Relaxed structures: amorphous Al60La40 oxynitride with 41% N

A learned potential made each cell by melting and quenching, and DFT then relaxed it at 0 K.

A cell of the glass, with its volume free (Al27La18N23O33), relaxed in r2SCAN+rVV10:
101
Lattice="11.3029 0 0 0 11.3029 0 0 0 11.3029" pbc="T T T"
N 9.03 3.99 0.322
O 4.495 6.807 0.271
Al 11.275 7.761 0.585
Al 10.043 2.418 0.714
Al 7.592 2.864 0.713
N 2.96 10.109 0.95
N 8.563 1.322 1.142
Al 7.007 8.216 1.163
La 9.605 10.524 1.235
O 0.579 0.464 1.368
La 5.245 4.784 1.424
O 2.512 4.91 1.517
N 10.415 6.443 1.632
La 2.035 2.576 1.681
La 5.335 0.394 1.81
Al 9.951 4.657 1.757
O 0.228 9.027 1.833
O 6.917 6.606 1.908
O 6.378 2.827 2.019
O 8.541 8.498 1.998
O 6.042 9.401 1.993
Al 1.472 10.342 2.019
La 3.913 8.327 2.07
N 11.005 3.186 2.208
Al 8.647 6.692 2.606
O 8.66 4.819 3.02
O 3.45 1.292 3.096
Al 2.658 5.321 3.251
O 4.148 4.423 3.475
O 9.332 10.805 3.491
La 8.218 1.776 3.701
N 2.729 7.066 3.741
La 0.376 7.331 3.685
O 6.591 0.172 3.904
N 1.699 10.286 3.861
Al 0.113 3.407 4.046
O 1.221 4.826 4.133
La 7.43 9.314 4.085
Al 2.263 0.717 4.237
N 8.934 6.951 4.475
N 4.645 9.156 4.643
N 1.081 1.97 4.697
Al 8.812 5.078 4.787
Al 2.973 9.801 5.113
Al 3.816 7.529 5.191
N 10.15 3.932 5.305
La 10.783 10.869 5.45
La 4.776 3.884 5.582
O 9.326 1.191 5.695
O 6.576 2.235 5.791
O 7.434 4.732 5.877
O 4.603 6.189 5.98
O 9.104 9.32 6.004
La 5.585 0.056 6.107
O 11.251 7.112 6.061
Al 9.506 7.552 6.11
N 2.69 0.16 6.232
Al 1.737 1.882 6.456
Al 10.002 2.561 6.54
N 2.66 8.542 6.47
O 2.952 3.112 6.95
Al 7.388 3.293 7.01
La 0.943 4.828 6.99
Al 0.991 7.923 7.221
O 6.646 9.448 7.247
La 6.571 6.546 7.34
N 0.296 2.311 7.481
Al 2.134 10.183 7.589
Al 8.365 9.217 7.707
N 0.365 9.587 7.679
N 8.755 7.34 7.754
O 5.906 3.807 7.886
N 8.893 2.927 8.019
Al 3.275 7.895 8.199
O 5.614 0.74 8.267
N 1.891 6.662 8.269
O 4.844 7.467 8.824
Al 10.648 2.891 8.99
N 8.973 10.304 9.036
N 3.085 9.599 9.069
La 3.919 2.155 9.184
O 11.231 4.583 9.19
Al 10.653 9.58 9.272
La 5.527 9.977 9.467
La 8.059 1.074 9.588
Al 5.979 4.204 9.62
N 6.881 5.747 9.699
La 9.236 5.95 9.928
N 4.234 4.152 10.301
Al 5.692 6.947 10.3
N 10.641 1.746 10.416
O 0.624 10.347 10.373
O 6.66 2.869 10.523
La 2.347 5.607 10.473
O 10.349 8.179 10.453
Al 2.198 9.437 10.702
O 2.264 1.662 10.781
O 6.715 8.315 10.775
Al 0.765 0.739 10.853
O 6.003 0.186 11
O 1.66 7.765 11.259

A cell of the glass, with its volume free (Al27La18N23O33), relaxed in r2SCAN+rVV10:
101
Lattice="11.2206 0 0 0 11.2206 0 0 0 11.2206" pbc="T T T"
Al 6.506 4.796 0.348
La 9.065 3.065 0.426
O 4.782 4.354 0.371
N 7.075 6.565 0.359
O 5.032 0.527 0.474
N 2.101 0.727 0.497
N 2.178 4.81 0.53
Al 6.487 10.673 0.639
O 10.103 5.221 0.819
O 7.803 0.625 0.911
Al 5.543 7.514 0.939
O 9.636 8.1 1.034
Al 1.329 10.244 0.953
La 2.273 7.312 1.148
Al 8.768 6.545 1.212
Al 0.555 1.227 1.329
Al 3.563 0.198 1.533
N 2.942 9.576 1.476
N 6.021 9.208 1.591
O 7.182 4.093 1.843
Al 3.649 4.695 1.853
O 11.218 10.874 1.954
O 4.456 6.491 2.071
O 0.655 2.365 2.58
O 0.617 7.046 2.734
La 6.133 1.792 2.913
O 4.572 3.573 2.923
La 0.123 4.553 2.989
O 9.27 3.351 3.081
N 8.733 6.425 3.05
La 7.947 9.152 3.055
N 4.123 0.58 3.21
Al 8.069 4.683 3.302
O 2.562 4.931 3.374
Al 10.34 7.252 3.607
La 4.309 9.306 3.707
La 9.855 1.216 3.917
O 7.745 0.095 4.02
La 2.856 2.425 4.092
La 4.926 5.686 4.435
O 9.988 8.766 4.432
N 6.418 8.751 4.774
N 7.189 4.663 4.901
O 10.607 6.066 4.924
O 0.853 3.469 5.153
N 0.326 0.63 5.289
O 5.722 2.055 5.277
N 3.374 7.442 5.252
La 1.614 5.847 5.507
La 0.59 9.732 5.653
Al 7.062 3.129 5.878
La 8.382 6.687 5.909
O 8.488 2.019 6.017
Al 0.905 2.06 6.234
O 3.136 10.089 6.179
La 6.858 10.565 6.16
N 4.067 4.293 6.375
N 2.682 1.928 6.813
Al 4.734 2.377 6.778
Al 3.474 8.433 6.769
Al 3.324 0.245 7.285
O 8.192 8.845 7.283
O 10.579 7.204 7.525
Al 9.236 2.185 7.569
N 6.313 3.315 7.629
Al 5.336 4.998 7.631
N 5.042 0.675 7.731
O 11.038 2.335 7.658
N 1.203 4.996 7.815
O 9.199 4.005 7.924
Al 2.88 4.148 7.854
N 6.93 5.984 7.857
O 4.767 8.361 8.021
Al 9.795 8.714 7.99
N 10.973 10.083 7.983
N 2.173 8.004 8.228
Al 10.946 4.066 8.281
Al 0.811 6.707 8.484
Al 7.575 4.4 8.58
O 2.44 10.833 8.78
O 8.517 1.271 8.865
N 3.965 5.431 8.862
Al 1.216 9.527 8.873
Al 3.755 7.213 9.064
La 6.924 7.814 9.303
O 3.157 3.086 9.379
La 6.148 1.708 9.541
La 1.396 1.661 9.619
O 9.307 8.514 9.696
O 11.102 3.767 10.009
O 6.736 10.312 10.115
La 4.211 9.974 10.168
N 7.364 3.8 10.284
N 0.51 6.755 10.297
La 9.259 10.884 10.321
Al 3.488 4.505 10.415
N 4.394 7.746 10.686
O 0.613 9.456 10.693
Al 10.601 8.045 10.815
Al 0.436 5.106 11.016
O 10.68 1.376 11.154

A cell of the glass, with its volume free (Al27La18N23O33), relaxed in r2SCAN+rVV10:
101
Lattice="11.214 0 0 0 11.214 0 0 0 11.214" pbc="T T T"
Al 4.515 0.733 0.08
Al 9.703 8.446 0.05
Al 3.461 3.845 0.318
O 2.538 8.907 0.317
La 9.543 0.195 0.411
La 5.66 9.102 0.393
O 10.943 9.583 0.512
O 0.6 1.262 0.58
La 11.129 3.579 0.619
O 3.607 2.087 0.885
N 1.921 4.638 0.899
O 7.964 2.974 1.105
Al 5.562 5.874 1.13
Al 8.878 5.867 1.342
Al 7.124 1.398 1.486
O 9.675 7.46 1.484
O 4.183 10.852 1.525
N 4.755 4.331 1.641
O 7.213 5.917 1.884
N 4.551 7.204 2.045
N 8.435 0.404 2.393
Al 4.523 2.708 2.356
O 1.321 7.197 2.38
N 10.179 5.257 2.491
La 1.616 1.202 2.601
La 2.889 8.917 2.583
N 5.899 1.671 2.816
Al 10.834 7.066 2.842
La 2.77 5.324 3.01
Al 5.176 11.184 2.994
O 5.949 9.586 3.1
La 8.353 9.307 3.216
O 0.017 2.762 3.337
O 0.085 10.983 3.325
La 7.437 3.913 3.425
O 3.204 2.815 3.606
Al 10.765 4.366 3.976
N 10.408 8.288 4.143
La 5.605 7.263 4.299
N 4.124 0.209 4.449
La 9.624 1.265 4.387
O 0.907 5.22 4.698
Al 0.146 9.799 4.65
O 7.688 7.532 4.792
O 6.216 4.945 5.023
N 1.881 9.358 5.005
Al 3.426 1.861 5.103
O 9.371 4.478 5.061
O 7.678 2.378 5.241
O 8.051 10.599 5.301
N 3.656 5.964 5.65
Al 3.125 10.53 5.683
La 6.248 0.703 5.778
La 9.671 6.957 5.906
O 4.554 2.852 6.072
Al 4.834 4.629 6.087
N 10.605 11.003 6.055
Al 1.891 5.536 6.168
N 2.32 0.928 6.262
Al 1.865 8.651 6.713
O 1.192 7.05 6.845
Al 8.967 10.486 6.808
La 7.937 3.863 7.03
Al 0.82 0.264 7.069
N 3.642 9.364 7.124
N 1.887 4.104 7.362
O 9.975 2.801 7.52
N 9.084 8.806 7.504
O 5.561 5.079 7.72
O 0.952 9.689 7.939
N 5.521 0.595 7.961
O 8.277 0.692 7.982
La 4.234 7.153 8.038
Al 0.347 3.353 8.052
O 8.95 5.753 8.098
La 3.475 2.026 8.216
O 0.636 1.489 8.446
Al 4.581 10.315 8.523
Al 9.881 1.322 8.646
Al 10.518 9.113 8.59
Al 2.17 4.818 9.078
La 7.672 7.745 9.07
Al 6.738 1.226 9.205
O 5.502 8.878 9.187
N 6.875 3.17 9.348
O 2.602 6.512 9.343
O 10.275 10.8 9.268
Al 10.124 5.75 9.422
Al 5.523 4.468 9.458
N 0.323 4.574 9.536
N 3.738 3.934 9.734
N 3.625 0.059 9.845
N 10.42 7.588 9.785
O 9.461 2.21 10.168
La 1.454 10.68 10.368
O 5.819 5.937 10.512
Al 8.171 3.396 10.617
O 9.052 5.078 10.888
N 6.394 0.715 11.059
N 7.948 8.915 11.109
La 1.356 7.011 11.196

A cell of the glass, with its volume free (Al27La18N23O33), relaxed in r2SCAN+rVV10:
101
Lattice="11.1539 0 0 0 11.1539 0 0 0 11.1539" pbc="T T T"
N 10.057 1.522 0.035
N 9.045 4.512 0.06
O 2.432 1.157 0.51
O 6.625 6.415 0.621
La 7.362 8.687 0.694
O 3.16 6.541 0.865
Al 0.156 8.428 0.859
La 4.962 1.9 0.957
O 9.563 8.297 1.004
Al 1.367 10.971 1.039
La 1.887 4.365 1.156
O 7.128 0.513 1.257
O 2.74 10.043 1.683
Al 10.62 1.791 1.83
O 6.725 3.266 1.779
Al 9.372 4.557 1.856
O 0.126 0.131 2.307
O 10.962 5.284 2.274
O 0.951 2.645 2.383
O 3.874 3.739 2.546
La 5.859 5.293 2.549
N 0.741 8.191 2.591
N 9.448 2.896 2.737
La 3.07 8.002 2.726
Al 6.749 0.054 2.946
O 8.316 5.549 2.892
N 7.198 9.408 3.049
O 5.062 0.721 3.19
Al 7.704 2.757 3.281
Al 0.439 6.539 3.354
La 9.838 9.37 3.536
La 2.491 0.366 3.815
N 1.968 5.565 3.937
Al 3.091 3.894 4.114
N 7.615 1.086 4.216
La 0.018 3.426 4.434
O 6.697 3.793 4.413
O 4.683 6.8 4.357
Al 8.854 6.014 4.475
O 10.3 7.059 4.518
O 3.688 9.574 4.571
La 5.959 8.809 4.919
N 2.401 2.391 4.961
Al 3.228 6.103 5.251
O 7.639 7.01 5.25
La 5.65 1.941 5.509
Al 8.728 0.668 5.637
O 9.32 4.727 5.606
O 1.171 10.641 5.712
O 10.152 1.761 5.796
N 3.885 4.459 5.772
N 9.364 10.078 5.895
La 6.241 5.305 6.404
Al 2.736 3.176 6.614
N 2.605 7.148 6.597
La 2.925 9.658 6.818
Al 10.976 10.417 6.883
O 4.959 0.174 6.961
O 7.752 1.079 7.092
La 8.906 7.961 7.092
Al 0.881 7.15 7.198
O 6.332 8.415 7.313
Al 10.647 2.11 7.443
O 0.997 3.265 7.353
Al 9.488 4.812 7.367
O 6.481 3.363 7.575
N 10.951 5.859 7.836
N 0.25 8.783 7.771
O 8.124 5.729 8.001
Al 7.819 2.451 8.2
N 3.594 2.71 8.182
Al 3.484 6.767 8.203
N 10.896 0.52 8.332
N 9.492 3.233 8.345
Al 4.314 1.038 8.414
N 5.169 6.021 8.602
La 6.833 10.542 8.604
Al 0.954 4.653 8.682
O 2.876 11.101 8.665
Al 6.241 7.547 8.903
Al 4.045 4.305 9.094
N 2.567 5.426 9.135
N 2.845 8.212 9.244
O 7.984 7.939 9.351
Al 1.031 8.768 9.475
La 1.642 1.707 9.582
N 5.247 0.512 9.887
O 7.544 2.147 9.935
O 5.686 8.792 10.044
Al 10.317 11.124 10.041
N 0.58 3.785 10.235
La 9.713 6.487 10.198
Al 9.98 3.224 10.287
La 6.83 4.602 10.319
O 8.598 10.658 10.258
Al 2.417 6.801 10.452
La 3.824 9.97 10.596
O 4.606 3.807 10.701
N 0.679 7.32 10.661
N 0.549 10.05 10.805
Al 8.206 1.045 11.142

A cell of the glass, with its volume free (Al27La18N23O33), relaxed in r2SCAN+rVV10:
101
Lattice="11.2578 0 0 0 11.2578 0 0 0 11.2578" pbc="T T T"
Al 1.911 5.897 0.117
Al 1.534 10.879 0.125
Al 7.779 1.366 0.319
La 2.672 2.588 0.332
N 5.278 9.174 0.319
N 3.473 6.9 0.481
O 9.243 5.548 0.631
N 0.654 7.195 0.626
N 9.012 8.262 0.57
Al 5.405 7.211 0.674
N 2.566 9.559 0.759
N 9.277 0.363 0.885
Al 10.676 1.566 0.892
N 4.664 3.544 1.198
O 1.801 4.6 1.295
Al 10.234 6.993 1.274
Al 8.521 4.049 1.406
Al 4.118 10.316 1.462
N 0.924 0.685 1.579
Al 1.923 8.074 1.606
O 6.72 1.149 1.767
O 9.985 2.965 1.832
N 3.807 0.824 1.864
Al 5.19 2.005 2.091
N 6.388 7.049 2.202
La 6.963 9.273 2.216
La 10.688 10.14 2.766
Al 2.274 1.051 2.867
O 10.361 6.443 2.981
O 4.593 9.616 3.022
N 7.791 4.21 3.081
La 0.198 4.316 3.119
La 3.575 4.633 3.099
O 2.012 2.761 3.312
N 1.54 8.664 3.315
La 8.356 1.872 3.61
O 3.746 7.038 3.673
O 5.257 2.601 3.804
Al 5.473 6.943 3.757
Al 3.305 8.731 3.873
La 8.279 6.376 4.103
N 9.828 0.322 4.34
Al 6.413 3.888 4.304
O 9.373 8.629 4.283
O 2.238 0.39 4.529
O 6.468 8.176 4.577
N 5.685 5.453 4.817
O 1.426 5.355 4.857
O 10.112 3.381 4.97
La 0.372 7.471 5.036
La 0.179 1.527 5.512
N 3.612 9.348 5.64
O 7.082 2.932 5.658
O 0.412 9.84 5.725
Al 2.113 10.361 5.726
O 6.46 10.559 5.743
La 4.707 0.917 5.777
Al 5.515 9.022 5.793
La 8.815 9.96 6.035
O 9.645 5.964 6.382
Al 10.082 4.185 6.56
Al 5.524 5.954 6.622
O 3.277 2.43 6.857
O 1.804 7.404 7.123
N 5.098 7.679 7.058
La 2.062 5.044 7.197
Al 7.249 3.588 7.292
O 7.1 5.434 7.324
Al 3.362 8.258 7.279
O 10.502 0.504 7.442
N 0.289 3.6 7.488
O 4.425 4.883 7.488
O 7.893 8.23 7.546
Al 0.236 10.322 7.471
N 1.977 10.943 7.494
Al 8.487 6.573 7.681
O 8.91 3.61 7.775
Al 4.329 3.209 8.023
O 10.484 9.046 8.076
N 4.989 11.084 8.21
N 6.052 2.691 8.362
La 1.319 1.809 8.581
Al 3.301 10.688 8.803
Al 6.112 0.982 8.935
La 6.037 8.716 9.027
N 3.297 8.828 9.087
O 9.18 6.393 9.315
La 0.694 7.856 9.406
O 3.381 3.254 9.49
O 1.292 5.56 9.717
La 10.072 4.107 9.779
O 7.285 0.427 10.088
O 2.618 0.426 10.178
La 9.314 10.153 10.276
O 0.285 10.196 10.354
La 5.826 4.291 10.546
N 6.474 6.642 10.499
O 0.067 2.288 10.625
Al 8.261 6.798 10.869
Al 3.588 8.579 10.87
N 7.912 3.184 11.157

A cell of the glass, with its volume free (Al27La18N23O33), relaxed in r2SCAN+rVV10:
101
Lattice="11.2873 0 0 0 11.2873 0 0 0 11.2873" pbc="T T T"
O 0.206 5.083 0.01
La 2.429 2.249 0.33
O 7.063 7.628 0.312
O 3.045 9.232 0.301
La 8.793 10.627 0.488
La 0.743 7.732 0.594
N 8.979 2.012 0.714
La 4.313 7.136 0.657
N 11.122 10.865 0.711
O 9.643 7.903 1.037
N 2.431 6.056 1.089
Al 7.215 2.031 1.167
O 5.595 5.277 1.385
Al 4.75 0.753 1.493
O 4.48 2.564 1.546
N 6.596 0.296 1.675
La 8.043 5.415 1.753
Al 3.137 9.717 2.085
N 1.559 2.799 2.416
Al 5.147 3.898 2.418
Al 0.261 10.476 2.428
N 3.296 0.184 2.462
La 10.477 2.376 2.5
O 6.849 3.293 2.464
O 1.501 9.184 2.531
O 4.329 8.489 2.596
Al 9.624 7.914 2.823
La 1.856 4.95 3.1
O 10.104 9.593 3.172
O 11.137 6.99 3.29
Al 2.123 1.277 3.389
Al 6.996 0.139 3.496
O 9.337 4.177 3.497
N 8.166 7.002 3.47
N 0.481 0.455 3.747
O 8.537 1.109 3.705
O 4.228 4.551 3.792
La 6.013 7.865 4.127
O 5.838 1.14 4.266
O 7.335 9.987 4.574
La 7.576 2.998 4.81
La 1.196 8.566 4.941
O 2.852 1.852 5.013
La 9.898 11.09 5.04
La 9.976 5.8 5.068
Al 4.637 1.607 5.39
N 0.72 4.325 5.373
Al 4.537 4.723 5.608
N 5.443 3.171 5.945
N 5.329 6.363 5.896
Al 1.941 3.076 6.012
O 3.012 9.191 5.979
Al 7.569 9.415 6.288
O 8.565 4.725 6.521
O 8.732 8.043 6.451
O 0.227 10.109 6.473
O 4.504 0.421 6.681
N 3.087 4.505 6.805
Al 1.347 5.283 6.852
N 1.048 7.122 6.919
O 8.582 10.617 7.069
N 6.066 8.95 7.177
La 2.203 11.186 7.187
N 7.835 2.041 7.296
La 7.039 6.515 7.446
La 3.735 7.564 7.485
Al 6.131 2.785 7.558
N 1.675 2.292 7.722
Al 5.314 10.546 7.689
Al 8.507 3.625 7.91
La 10.129 9.119 8.183
Al 8.124 0.526 8.317
Al 3.139 3.409 8.377
O 6.849 4.246 8.427
N 0.756 4.923 8.649
O 4.78 2.487 8.698
Al 0.706 6.753 8.711
O 3.907 9.885 8.746
Al 0.359 3.137 8.771
N 6.448 0.027 8.982
N 9.803 3.547 9.154
O 5.331 6.846 9.303
N 9.611 0.384 9.551
N 10.448 7.175 9.609
O 1.481 10.768 9.551
O 2.072 7.017 9.824
Al 5.445 1.241 9.926
O 8.428 8.968 9.865
Al 10.281 5.238 9.985
La 6.143 9.018 10.038
N 3.143 4.054 10.12
Al 0.071 0.229 10.316
O 0.299 2.041 10.315
Al 9.663 2.144 10.34
La 5.515 4.5 10.314
Al 3.1 10.423 10.278
Al 1.9 5.315 10.625
O 8.648 5.639 10.727
Al 8.79 7.448 10.797
O 6.416 2.385 10.884
N 4.139 0.487 10.954
